Relaxed structures: Fm-3m LaMg3(111) on P63/mmc Nb2GaC(0001)

1 cell of LaMg3(111) on 3 of Nb2GaC(0001), with [1-10] along [1-100]; the film is strained by +2.5% and +2.5% in the plane and −0.8% along its normal. The learned potential PET-MAD placed the film on the substrate, for up to three pairs of terminations. DFT then relaxed up to 6 Å on each side of the interface, with the rest of the substrate held and the rest of the film rigid, and the same atoms of each slab alone.

The interface (6 C, 6 Ga, 3 La, 9 Mg and 12 Nb atoms), relaxed in r2SCAN+rVV10:
36
Lattice="0 5.4146 0 -4.6892 -2.7073 0 0 0 38.4" pbc="T T F"
Ga -4.686 -0.906 7.03
Ga -3.123 1.801 7.03
Ga -1.56 4.508 7.03
Nb -3.128 -1.805 9.132
Nb -1.565 0.902 9.132
Nb -0.002 3.61 9.132
C -3.129 0 10.357
C -0.003 0 10.357
C -1.566 2.707 10.357
Nb -1.566 -0.903 11.582
Nb -3.129 1.805 11.582
Nb -0.003 1.805 11.582
Ga -3.126 -1.805 13.744
Ga -1.563 0.902 13.744
Ga 0 3.61 13.744
Nb -4.685 -0.908 15.909
Nb -3.125 1.801 15.915
Nb -1.559 4.506 15.906
C -3.132 -0.002 17.157
C -4.677 2.708 17.158
C -1.558 2.693 17.158
Nb -1.561 0.881 18.351
Nb -3.11 3.611 18.357
Nb -0.006 3.613 18.358
Mg -0.019 1.807 20.641
Mg -1.581 -0.895 20.866
La -3.15 1.813 21.489
Mg -4.686 -0.89 23.537
Mg -3.106 1.835 24.679
La -1.546 -0.876 25.495
Mg -4.671 -0.875 26.528
Mg -3.106 1.825 27.649
Mg -1.542 -0.88 28.637
La -4.669 -0.877 29.816
Mg -3.102 1.828 30.937
Mg -1.538 -0.88 31.54

The strained slab of Fm-3m LaMg3(111) alone (3 La and 9 Mg atoms), relaxed in r2SCAN+rVV10:
12
Lattice="0 5.4146 0 -4.6892 -2.7073 0 0 0 25.6" pbc="T T F"
Mg -4.667 -0.871 7.18
La -3.116 1.812 8.118
Mg -1.558 4.51 8.982
Mg -4.67 -0.892 10.248
Mg -3.101 1.815 11.332
La -1.54 4.516 12.315
Mg -4.666 -0.899 13.347
Mg -3.1 1.802 14.469
Mg -1.537 4.511 15.456
La -4.663 -0.901 16.636
Mg -3.097 1.804 17.756
Mg -1.533 4.511 18.359

The interface (6 C, 6 Ga, 3 La, 9 Mg and 12 Nb atoms), relaxed in r2SCAN+rVV10:
36
Lattice="0 5.4146 0 -4.6892 -2.7073 0 0 0 38.4" pbc="T T F"
Ga -4.686 -0.906 6.832
Ga -3.123 1.801 6.832
Ga -1.56 4.508 6.832
Nb -3.128 -1.805 8.934
Nb -1.565 0.902 8.934
Nb -0.002 3.61 8.934
C -3.129 0 10.158
C -0.003 0 10.158
C -1.566 2.707 10.158
Nb -1.566 -0.903 11.383
Nb -3.129 1.805 11.383
Nb -0.003 1.805 11.383
Ga -3.126 -1.805 13.545
Ga -1.563 0.902 13.545
Ga 0 3.61 13.545
Nb -4.687 -0.902 15.714
Nb -3.129 1.807 15.721
Nb -1.562 4.51 15.71
C -3.129 0.015 16.954
C -4.678 2.702 16.957
C -1.575 2.701 16.954
Nb -3.123 -1.773 18.146
Nb -1.542 0.885 18.133
Nb -0.029 3.6 18.146
Mg -3.122 1.802 20.353
Mg -1.564 -0.896 20.883
Mg -0.005 1.807 20.891
La -3.157 1.821 23.37
Mg -1.6 -0.893 24.268
Mg -0.035 1.822 25.405
Mg -3.163 1.822 26.51
La -1.605 -0.885 27.506
Mg -0.038 1.822 28.54
Mg -3.158 1.82 29.714
Mg -1.59 -0.888 30.67
La -0.029 1.82 31.703

The strained slab of Fm-3m LaMg3(111) alone (3 La and 9 Mg atoms), relaxed in r2SCAN+rVV10:
12
Lattice="0 5.4146 0 -4.6892 -2.7073 0 0 0 25.6" pbc="T T F"
Mg -3.19 1.848 7.03
Mg -1.629 -0.865 8.188
Mg -0.056 1.857 8.56
La -3.182 1.853 10.064
Mg -1.623 -0.863 11.21
Mg -0.054 1.847 12.27
Mg -3.182 1.846 13.375
La -1.624 -0.861 14.371
Mg -0.057 1.847 15.406
Mg -3.177 1.845 16.58
Mg -1.61 -0.864 17.535
La -0.048 1.845 18.569

The interface (6 C, 6 Ga, 3 La, 9 Mg and 12 Nb atoms), relaxed in r2SCAN+rVV10:
36
Lattice="0 5.4146 0 -4.6892 -2.7073 0 0 0 38.4" pbc="T T F"
Ga -4.686 -0.906 6.654
Ga -3.123 1.801 6.654
Ga -1.56 4.508 6.654
Nb -3.128 -1.805 8.756
Nb -1.565 0.902 8.756
Nb -0.002 3.61 8.756
C -3.129 0 9.98
C -0.003 0 9.98
C -1.566 2.707 9.98
Nb -1.566 -0.903 11.205
Nb -3.129 1.805 11.205
Nb -0.003 1.805 11.205
Ga -3.126 -1.805 13.368
Ga -1.563 0.902 13.368
Ga 0 3.61 13.368
Nb -4.688 -0.905 15.531
Nb -1.563 -0.898 15.533
Nb -3.122 1.804 15.53
C -3.091 -0.011 16.772
C -0.009 0.037 16.77
C -1.591 2.686 16.768
Nb -4.689 0.904 17.87
Nb -3.129 -1.806 18
Nb -1.563 0.908 18.024
La -0.008 3.59 20.379
Mg -3.132 3.591 21.101
Mg -1.557 0.902 22.364
Mg -4.672 0.912 23.566
La -3.109 -1.792 24.426
Mg -1.556 0.901 25.564
Mg -4.679 0.9 26.67
Mg -3.114 3.609 27.67
La -1.555 0.902 28.814
Mg -4.676 0.898 30.315
Mg -3.112 3.603 30.66
Mg -1.555 0.898 31.899

The strained slab of Fm-3m LaMg3(111) alone (3 La and 9 Mg atoms), relaxed in r2SCAN+rVV10:
12
Lattice="0 5.4146 0 -4.6892 -2.7073 0 0 0 25.6" pbc="T T F"
La -4.679 0.893 6.936
Mg -3.116 3.602 7.953
Mg -1.551 0.895 8.971
Mg -4.672 0.902 10.148
La -3.105 3.615 11.156
Mg -1.543 0.905 12.246
Mg -4.667 0.904 13.353
Mg -3.101 3.612 14.353
La -1.542 0.906 15.497
Mg -4.663 0.901 16.998
Mg -3.099 3.607 17.343
Mg -1.542 0.902 18.582
